Relaxed structures: P-3m1 MgBr2(0001) on P-4m2 CdZnTe2(100) [zincblende (110)]

12 cells of MgBr2(0001) on 5 of CdZnTe2(100), with [1-100] along [001]; the film is strained by −3.4% and −3.7% in the plane and +2.8% along its normal. The learned potential PET-MAD placed the film on the substrate, for up to three pairs of terminations. DFT then relaxed up to 6 Å on each side of the interface, with the rest of the substrate held and the rest of the film rigid, and the same atoms of each slab alone.

The interface (72 Br, 25 Cd, 36 Mg, 50 Te and 25 Zn atoms), relaxed in r2SCAN+rVV10:
208
Lattice="0 6.3806 0 -22.1525 0 0 0 0 53.76" pbc="T T F"
Te -17.724 1.645 7.101
Te -13.293 1.645 7.101
Te -8.863 1.645 7.101
Te -4.432 1.645 7.101
Te -0.002 1.645 7.101
Zn -19.941 2.778 7.89
Zn -15.51 2.778 7.89
Zn -11.079 2.778 7.89
Zn -6.649 2.778 7.89
Zn -2.219 2.778 7.89
Cd -17.721 0.088 9.445
Cd -13.29 0.088 9.445
Cd -8.86 0.088 9.445
Cd -4.429 0.088 9.445
Cd 0.002 0.088 9.445
Te -19.938 4.718 9.615
Te -15.507 4.718 9.615
Te -11.077 4.718 9.615
Te -6.646 4.718 9.615
Te -2.216 4.718 9.615
Te -17.722 1.727 11.77
Te -13.291 1.727 11.77
Te -8.861 1.727 11.77
Te -4.431 1.727 11.77
Te 0 1.727 11.77
Zn -19.937 3.19 11.77
Zn -15.507 3.19 11.77
Zn -11.076 3.19 11.77
Zn -6.646 3.19 11.77
Zn -2.215 3.19 11.77
Cd -17.722 0 13.985
Cd -13.291 0 13.985
Cd -8.861 0 13.985
Cd -4.431 0 13.985
Cd 0 0 13.985
Te -19.937 4.653 13.985
Te -15.507 4.653 13.985
Te -11.076 4.653 13.985
Te -6.646 4.653 13.985
Te -2.215 4.653 13.985
Te -17.722 1.727 16.2
Te -13.291 1.727 16.2
Te -8.861 1.727 16.2
Te -4.431 1.727 16.2
Te 0 1.727 16.2
Zn -19.937 3.19 16.2
Zn -15.507 3.19 16.2
Zn -11.076 3.19 16.2
Zn -6.646 3.19 16.2
Zn -2.215 3.19 16.2
Cd -17.722 0 18.416
Cd -13.291 0 18.416
Cd -8.861 0 18.416
Cd -4.431 0 18.416
Cd 0 0 18.416
Te -19.937 4.653 18.416
Te -15.507 4.653 18.416
Te -11.076 4.653 18.416
Te -6.646 4.653 18.416
Te -2.215 4.653 18.416
Te -17.722 1.727 20.631
Te -13.291 1.727 20.631
Te -8.861 1.727 20.631
Te -4.431 1.727 20.631
Te 0 1.727 20.631
Zn -19.937 3.19 20.631
Zn -15.507 3.19 20.631
Zn -11.076 3.19 20.631
Zn -6.646 3.19 20.631
Zn -2.215 3.19 20.631
Te -19.933 4.644 22.846
Te -15.504 4.646 22.846
Te -11.075 4.644 22.846
Te -6.643 4.64 22.848
Te -2.212 4.64 22.848
Cd -22.149 6.373 22.826
Cd -17.718 6.378 22.83
Cd -13.289 6.378 22.83
Cd -8.858 6.373 22.826
Cd -4.427 6.372 22.825
Te -22.15 1.729 25.046
Te -17.719 1.741 25.047
Te -13.292 1.741 25.047
Te -8.862 1.729 25.047
Te -4.43 1.722 25.05
Zn -19.935 3.221 25.104
Zn -15.506 3.229 25.109
Zn -11.077 3.221 25.106
Zn -6.646 3.209 25.102
Zn -2.214 3.208 25.102
Cd -17.727 5.949 26.729
Cd -13.279 5.949 26.731
Cd -8.847 5.933 26.725
Cd -4.429 5.922 26.725
Cd -0.01 5.932 26.723
Te -6.642 4.445 27.395
Te -2.216 4.445 27.394
Te -19.939 4.473 27.389
Te -15.503 4.491 27.389
Te -11.068 4.472 27.391
Br -19.212 2.729 30.813
Br -15.53 2.714 30.817
Br -11.845 2.729 30.81
Br -8.15 2.76 30.802
Br -4.452 2.775 30.801
Br -0.753 2.759 30.805
Br -21.08 5.95 30.805
Br -17.381 5.927 30.781
Br -13.675 5.928 30.781
Br -9.977 5.95 30.805
Br -6.291 5.971 30.831
Br -2.613 5.971 30.831
Mg -19.222 4.867 32.34
Mg -15.529 4.858 32.331
Mg -11.836 4.867 32.339
Mg -21.068 1.69 32.36
Mg -17.376 1.67 32.362
Mg -13.682 1.671 32.36
Mg -9.989 1.691 32.358
Mg -6.297 1.711 32.361
Mg -2.607 1.711 32.361
Mg -8.144 4.886 32.357
Mg -4.452 4.895 32.369
Mg -0.76 4.886 32.358
Br -19.221 0.61 33.901
Br -15.528 0.597 33.896
Br -11.836 0.61 33.898
Br -8.145 0.634 33.908
Br -4.452 0.646 33.914
Br -0.759 0.634 33.909
Br -21.063 3.819 33.9
Br -17.374 3.81 33.892
Br -13.684 3.809 33.892
Br -9.994 3.819 33.898
Br -6.3 3.829 33.908
Br -2.604 3.83 33.909
Br -19.22 2.757 37.202
Br -15.528 2.757 37.202
Br -11.836 2.757 37.202
Br -8.143 2.757 37.202
Br -4.451 2.757 37.202
Br -0.759 2.757 37.202
Br -21.066 5.947 37.202
Br -17.374 5.947 37.202
Br -13.682 5.947 37.202
Br -9.99 5.947 37.202
Br -6.297 5.947 37.202
Br -2.605 5.947 37.202
Mg -21.066 1.694 38.748
Mg -17.374 1.694 38.748
Mg -13.682 1.694 38.748
Mg -9.989 1.694 38.748
Mg -6.297 1.694 38.748
Mg -2.605 1.694 38.748
Mg -19.22 4.884 38.748
Mg -15.528 4.884 38.748
Mg -11.835 4.884 38.748
Mg -8.143 4.884 38.748
Mg -4.451 4.884 38.748
Mg -0.759 4.884 38.748
Br -19.219 0.631 40.292
Br -15.527 0.631 40.292
Br -11.835 0.631 40.292
Br -8.143 0.631 40.292
Br -4.451 0.631 40.292
Br -0.759 0.631 40.292
Br -21.065 3.821 40.292
Br -17.373 3.821 40.292
Br -13.681 3.821 40.292
Br -9.989 3.821 40.292
Br -6.297 3.821 40.292
Br -2.605 3.821 40.292
Br -19.221 2.761 43.602
Br -15.529 2.761 43.602
Br -11.836 2.761 43.602
Br -8.144 2.761 43.602
Br -4.452 2.761 43.602
Br -0.76 2.761 43.602
Br -21.067 5.952 43.602
Br -17.375 5.952 43.602
Br -13.683 5.952 43.602
Br -9.991 5.952 43.602
Br -6.298 5.952 43.602
Br -2.606 5.952 43.602
Mg -21.069 1.699 45.147
Mg -17.377 1.699 45.147
Mg -13.685 1.699 45.147
Mg -9.993 1.699 45.147
Mg -6.301 1.699 45.147
Mg -2.609 1.699 45.147
Mg -19.223 4.889 45.147
Mg -15.531 4.889 45.147
Mg -11.839 4.889 45.147
Mg -8.147 4.889 45.147
Mg -4.455 4.889 45.147
Mg -0.763 4.889 45.147
Br -19.22 0.636 46.7
Br -15.528 0.636 46.7
Br -11.836 0.636 46.7
Br -8.144 0.636 46.7
Br -4.452 0.636 46.7
Br -0.76 0.636 46.7
Br -21.066 3.826 46.7
Br -17.374 3.826 46.7
Br -13.682 3.826 46.7
Br -9.99 3.826 46.7
Br -6.298 3.826 46.7
Br -2.606 3.826 46.7

The strained slab of P-3m1 MgBr2(0001) alone (72 Br and 36 Mg atoms), relaxed in r2SCAN+rVV10:
108
Lattice="0 6.3806 0 -22.1525 0 0 0 0 30.24" pbc="T T F"
Br -19.219 2.757 7.173
Br -15.527 2.757 7.173
Br -11.835 2.757 7.173
Br -8.143 2.757 7.173
Br -4.451 2.757 7.173
Br -0.759 2.757 7.173
Br -21.065 5.947 7.173
Br -17.373 5.947 7.173
Br -13.681 5.947 7.173
Br -9.989 5.947 7.173
Br -6.297 5.947 7.173
Br -2.605 5.947 7.173
Mg -21.067 1.696 8.725
Mg -17.375 1.696 8.725
Mg -13.682 1.696 8.725
Mg -9.99 1.696 8.725
Mg -6.298 1.696 8.725
Mg -2.606 1.696 8.725
Mg -19.221 4.886 8.725
Mg -15.528 4.886 8.725
Mg -11.836 4.886 8.725
Mg -8.144 4.886 8.725
Mg -4.452 4.886 8.725
Mg -0.76 4.886 8.725
Br -19.219 0.632 10.268
Br -15.527 0.632 10.268
Br -11.835 0.632 10.268
Br -8.143 0.632 10.268
Br -4.451 0.632 10.268
Br -0.759 0.632 10.268
Br -21.065 3.822 10.268
Br -17.373 3.822 10.268
Br -13.681 3.822 10.268
Br -9.989 3.822 10.268
Br -6.297 3.822 10.268
Br -2.605 3.822 10.268
Br -19.219 2.76 13.569
Br -15.527 2.76 13.569
Br -11.835 2.76 13.569
Br -8.143 2.76 13.569
Br -4.451 2.76 13.569
Br -0.759 2.76 13.569
Br -21.065 5.95 13.569
Br -17.373 5.95 13.569
Br -13.681 5.95 13.569
Br -9.989 5.95 13.569
Br -6.297 5.95 13.569
Br -2.605 5.95 13.569
Mg -21.065 1.696 15.115
Mg -17.373 1.696 15.115
Mg -13.681 1.696 15.115
Mg -9.989 1.696 15.115
Mg -6.297 1.696 15.115
Mg -2.604 1.696 15.115
Mg -19.219 4.887 15.115
Mg -15.527 4.887 15.115
Mg -11.835 4.887 15.115
Mg -8.143 4.887 15.115
Mg -4.451 4.887 15.115
Mg -0.758 4.887 15.115
Br -19.219 0.634 16.66
Br -15.527 0.634 16.66
Br -11.835 0.634 16.66
Br -8.142 0.634 16.66
Br -4.45 0.634 16.66
Br -0.758 0.634 16.66
Br -21.065 3.824 16.66
Br -17.373 3.824 16.66
Br -13.681 3.824 16.66
Br -9.988 3.824 16.66
Br -6.296 3.824 16.66
Br -2.604 3.824 16.66
Br -19.22 2.764 19.969
Br -15.528 2.764 19.969
Br -11.836 2.764 19.969
Br -8.144 2.764 19.969
Br -4.452 2.764 19.969
Br -0.759 2.764 19.969
Br -21.066 5.955 19.969
Br -17.374 5.955 19.969
Br -13.682 5.955 19.969
Br -9.99 5.955 19.969
Br -6.298 5.955 19.969
Br -2.606 5.955 19.969
Mg -21.068 1.702 21.514
Mg -17.376 1.702 21.514
Mg -13.684 1.702 21.514
Mg -9.992 1.702 21.514
Mg -6.3 1.702 21.514
Mg -2.608 1.702 21.514
Mg -19.222 4.892 21.514
Mg -15.53 4.892 21.514
Mg -11.838 4.892 21.514
Mg -8.146 4.892 21.514
Mg -4.454 4.892 21.514
Mg -0.762 4.892 21.514
Br -19.22 0.639 23.067
Br -15.528 0.639 23.067
Br -11.835 0.639 23.067
Br -8.143 0.639 23.067
Br -4.451 0.639 23.067
Br -0.759 0.639 23.067
Br -21.066 3.829 23.067
Br -17.373 3.829 23.067
Br -13.681 3.829 23.067
Br -9.989 3.829 23.067
Br -6.297 3.829 23.067
Br -2.605 3.829 23.067

The interface (72 Br, 25 Cd, 36 Mg, 50 Te and 25 Zn atoms), relaxed in r2SCAN+rVV10:
208
Lattice="0 6.3806 0 -22.1525 0 0 0 0 53.76" pbc="T T F"
Te -19.942 4.465 7.054
Te -15.511 4.465 7.054
Te -11.08 4.465 7.054
Te -6.65 4.465 7.054
Te -2.219 4.465 7.054
Cd -17.726 5.92 7.773
Cd -13.295 5.92 7.773
Cd -8.865 5.92 7.773
Cd -4.434 5.92 7.773
Cd -0.004 5.92 7.773
Te -17.725 1.747 9.419
Te -13.294 1.747 9.419
Te -8.864 1.747 9.419
Te -4.434 1.747 9.419
Te -0.003 1.747 9.419
Zn -19.94 3.23 9.36
Zn -15.509 3.23 9.36
Zn -11.079 3.23 9.36
Zn -6.648 3.23 9.36
Zn -2.218 3.23 9.36
Cd -17.722 0 11.623
Cd -13.291 0 11.623
Cd -8.861 0 11.623
Cd -4.431 0 11.623
Cd 0 0 11.623
Te -19.937 4.653 11.623
Te -15.507 4.653 11.623
Te -11.076 4.653 11.623
Te -6.646 4.653 11.623
Te -2.215 4.653 11.623
Te -17.722 1.727 13.838
Te -13.291 1.727 13.838
Te -8.861 1.727 13.838
Te -4.431 1.727 13.838
Te 0 1.727 13.838
Zn -19.937 3.19 13.838
Zn -15.507 3.19 13.838
Zn -11.076 3.19 13.838
Zn -6.646 3.19 13.838
Zn -2.215 3.19 13.838
Cd -17.722 0 16.053
Cd -13.291 0 16.053
Cd -8.861 0 16.053
Cd -4.431 0 16.053
Cd 0 0 16.053
Te -19.937 4.653 16.053
Te -15.507 4.653 16.053
Te -11.076 4.653 16.053
Te -6.646 4.653 16.053
Te -2.215 4.653 16.053
Te -17.722 1.727 18.269
Te -13.291 1.727 18.269
Te -8.861 1.727 18.269
Te -4.431 1.727 18.269
Te 0 1.727 18.269
Zn -19.937 3.19 18.269
Zn -15.507 3.19 18.269
Zn -11.076 3.19 18.269
Zn -6.646 3.19 18.269
Zn -2.215 3.19 18.269
Cd -17.722 0 20.484
Cd -13.291 0 20.484
Cd -8.861 0 20.484
Cd -4.431 0 20.484
Cd 0 0 20.484
Te -19.937 4.653 20.484
Te -15.507 4.653 20.484
Te -11.076 4.653 20.484
Te -6.646 4.653 20.484
Te -2.215 4.653 20.484
Te -17.723 1.692 22.737
Te -13.293 1.694 22.737
Te -8.863 1.695 22.736
Te -4.432 1.692 22.736
Te -0.001 1.691 22.736
Zn -19.938 3.163 22.66
Zn -15.508 3.166 22.662
Zn -11.078 3.167 22.662
Zn -6.647 3.166 22.661
Zn -2.216 3.163 22.659
Te -19.939 4.679 24.843
Te -15.508 4.692 24.84
Te -11.078 4.698 24.837
Te -6.646 4.69 24.84
Te -2.215 4.678 24.844
Cd -0.001 0.035 25.05
Cd -17.726 0.041 25.055
Cd -8.86 0.05 25.06
Cd -4.428 0.039 25.053
Cd -13.294 0.051 25.062
Zn -19.947 2.74 26.565
Zn -2.213 2.738 26.565
Zn -15.52 2.756 26.564
Zn -11.078 2.765 26.561
Zn -6.637 2.753 26.563
Te -17.73 1.629 27.362
Te -4.428 1.624 27.362
Te -0.003 1.612 27.364
Te -13.297 1.657 27.358
Te -8.86 1.653 27.357
Br -20.363 0.114 30.815
Br -16.663 0.084 30.842
Br -5.622 0.09 30.836
Br -1.921 0.116 30.812
Br -18.528 3.302 30.828
Br -14.836 3.274 30.825
Br -11.143 3.262 30.824
Br -7.45 3.279 30.826
Br -3.758 3.305 30.829
Br -0.067 3.318 30.831
Br -12.982 0.057 30.867
Br -9.307 0.059 30.864
Mg -20.372 2.239 32.371
Mg -16.68 2.218 32.375
Mg -12.989 2.2 32.38
Mg -9.298 2.202 32.38
Mg -5.606 2.222 32.374
Mg -1.913 2.24 32.37
Mg -18.527 5.424 32.378
Mg -14.836 5.397 32.401
Mg -11.143 5.387 32.41
Mg -7.45 5.402 32.397
Mg -3.759 5.428 32.374
Mg -0.067 5.44 32.365
Br -11.143 1.149 33.941
Br -18.532 1.169 33.923
Br -14.839 1.155 33.935
Br -7.447 1.157 33.933
Br -3.755 1.171 33.921
Br -0.067 1.178 33.917
Br -16.689 4.342 33.933
Br -12.992 4.321 33.943
Br -9.292 4.323 33.941
Br -5.598 4.346 33.931
Br -20.378 4.367 33.921
Br -1.91 4.368 33.92
Br -20.373 0.1 37.229
Br -16.681 0.1 37.229
Br -12.989 0.1 37.229
Br -9.297 0.1 37.229
Br -5.605 0.1 37.229
Br -1.913 0.1 37.229
Br -18.527 3.291 37.229
Br -14.835 3.291 37.229
Br -11.143 3.291 37.229
Br -7.451 3.291 37.229
Br -3.759 3.291 37.229
Br -0.067 3.291 37.229
Mg -20.373 2.228 38.775
Mg -16.681 2.228 38.775
Mg -12.989 2.228 38.775
Mg -9.297 2.228 38.775
Mg -5.604 2.228 38.775
Mg -1.912 2.228 38.775
Mg -18.527 5.418 38.775
Mg -14.835 5.418 38.775
Mg -11.143 5.418 38.775
Mg -7.451 5.418 38.775
Mg -3.759 5.418 38.775
Mg -0.066 5.418 38.775
Br -18.526 1.165 40.32
Br -14.834 1.165 40.32
Br -11.142 1.165 40.32
Br -7.45 1.165 40.32
Br -3.758 1.165 40.32
Br -0.066 1.165 40.32
Br -20.373 4.355 40.32
Br -16.68 4.355 40.32
Br -12.988 4.355 40.32
Br -9.296 4.355 40.32
Br -5.604 4.355 40.32
Br -1.912 4.355 40.32
Br -20.374 0.105 43.629
Br -16.682 0.105 43.629
Br -12.99 0.105 43.629
Br -9.298 0.105 43.629
Br -5.606 0.105 43.629
Br -1.913 0.105 43.629
Br -18.528 3.295 43.629
Br -14.836 3.295 43.629
Br -11.144 3.295 43.629
Br -7.452 3.295 43.629
Br -3.76 3.295 43.629
Br -0.067 3.295 43.629
Mg -20.376 2.233 45.174
Mg -16.684 2.233 45.174
Mg -12.992 2.233 45.174
Mg -9.3 2.233 45.174
Mg -5.608 2.233 45.174
Mg -1.916 2.233 45.174
Mg -18.53 5.423 45.174
Mg -14.838 5.423 45.174
Mg -11.146 5.423 45.174
Mg -7.454 5.423 45.174
Mg -3.762 5.423 45.174
Mg -0.07 5.423 45.174
Br -18.527 1.17 46.727
Br -14.835 1.17 46.727
Br -11.143 1.17 46.727
Br -7.451 1.17 46.727
Br -3.759 1.17 46.727
Br -0.067 1.17 46.727
Br -20.373 4.36 46.727
Br -16.681 4.36 46.727
Br -12.989 4.36 46.727
Br -9.297 4.36 46.727
Br -5.605 4.36 46.727
Br -1.913 4.36 46.727
